Relaxed structures: Cmcm Pd3Te2(010) on P-4m2 CdZnTe2(001) [zincblende (100)]

5 cells of Pd3Te2(010) on 8 of CdZnTe2(001), with [10-1] along [010]; the film is strained by +2.3% and −0.5% in the plane and −0.9% along its normal. The learned potential PET-MAD placed the film on the substrate, for up to three pairs of terminations. DFT then relaxed up to 6 Å on each side of the interface, with the rest of the substrate held and the rest of the film rigid, and the same atoms of each slab alone.

The strained slab of Cmcm Pd3Te2(010) alone (60 Pd and 40 Te atoms), relaxed in r2SCAN+rVV10:
100
Lattice="0 8.861 0 -17.722 0 0 0 0 25.92" pbc="T T F"
Te -4.664 3.105 6.648
Te -1.119 1.335 6.651
Te -8.208 4.876 6.65
Te -11.753 6.648 6.651
Te -15.298 8.422 6.653
Pd -3.517 0.969 7.897
Pd -16.445 1.707 7.895
Pd -7.06 2.739 7.897
Pd -2.269 3.479 7.894
Pd -10.605 4.509 7.898
Pd -5.812 5.248 7.894
Pd -14.15 6.284 7.901
Pd -9.357 7.02 7.894
Pd -17.695 8.059 7.9
Pd -12.9 8.793 7.896
Pd -8.183 0.436 9.375
Pd -11.726 2.207 9.376
Pd -15.275 3.979 9.377
Pd -1.096 5.752 9.376
Pd -4.641 7.523 9.376
Te -5.588 1.236 9.65
Te -14.342 1.419 9.646
Te -9.131 3.008 9.65
Te -0.168 3.192 9.646
Te -3.711 4.963 9.647
Te -7.254 6.736 9.644
Te -2.047 8.325 9.65
Te -10.797 8.507 9.646
Te -12.678 4.779 9.65
Te -16.223 6.553 9.651
Pd -17.027 0.436 10.305
Pd -2.864 2.214 10.304
Pd -6.399 3.978 10.304
Pd -9.971 5.764 10.303
Pd -13.49 7.526 10.305
Pd -12.507 0.993 11.909
Pd -7.673 1.771 11.914
Pd -16.051 2.765 11.911
Pd -11.215 3.54 11.914
Pd -1.872 4.536 11.911
Pd -14.76 5.314 11.913
Pd -5.417 6.309 11.912
Pd -0.583 7.086 11.914
Pd -8.959 8.08 11.911
Pd -4.127 8.858 11.913
Te -17.171 0.492 12.876
Te -2.993 2.264 12.876
Te -6.538 4.036 12.876
Te -10.082 5.808 12.876
Te -13.627 7.58 12.876
Te -10.082 1.377 13.053
Te -13.627 3.149 13.053
Te -17.171 4.921 13.053
Te -2.993 6.694 13.053
Te -6.538 8.466 13.053
Pd -1.867 0.084 14.036
Pd -14.751 0.897 14.039
Pd -5.412 1.856 14.036
Pd -0.574 2.669 14.039
Pd -8.956 3.628 14.036
Pd -4.118 4.441 14.039
Pd -12.501 5.4 14.036
Pd -7.662 6.213 14.039
Pd -16.045 7.172 14.036
Pd -11.207 7.986 14.039
Pd -10.101 1.388 15.618
Pd -13.645 3.16 15.618
Pd -17.189 4.932 15.618
Pd -3.012 6.704 15.618
Pd -6.556 8.477 15.618
Te -12.797 0.41 16.274
Te -3.851 0.581 16.274
Te -16.342 2.182 16.274
Te -7.396 2.353 16.274
Te -2.164 3.954 16.274
Te -10.94 4.125 16.274
Te -5.708 5.726 16.274
Te -14.484 5.897 16.274
Te -9.253 7.499 16.274
Te -0.307 7.669 16.274
Pd -1.237 1.382 16.514
Pd -4.782 3.154 16.514
Pd -8.326 4.926 16.514
Pd -11.87 6.698 16.514
Pd -15.415 8.47 16.514
Pd -10.707 0.149 17.991
Pd -5.932 0.85 17.996
Pd -14.252 1.921 17.991
Pd -9.476 2.622 17.996
Pd -0.074 3.693 17.991
Pd -13.02 4.394 17.996
Pd -3.619 5.466 17.991
Pd -16.565 6.166 17.996
Pd -7.163 7.238 17.991
Pd -2.387 7.938 17.996
Te -8.32 0.495 19.299
Te -11.865 2.268 19.299
Te -15.409 4.04 19.299
Te -1.232 5.812 19.299
Te -4.776 7.584 19.299
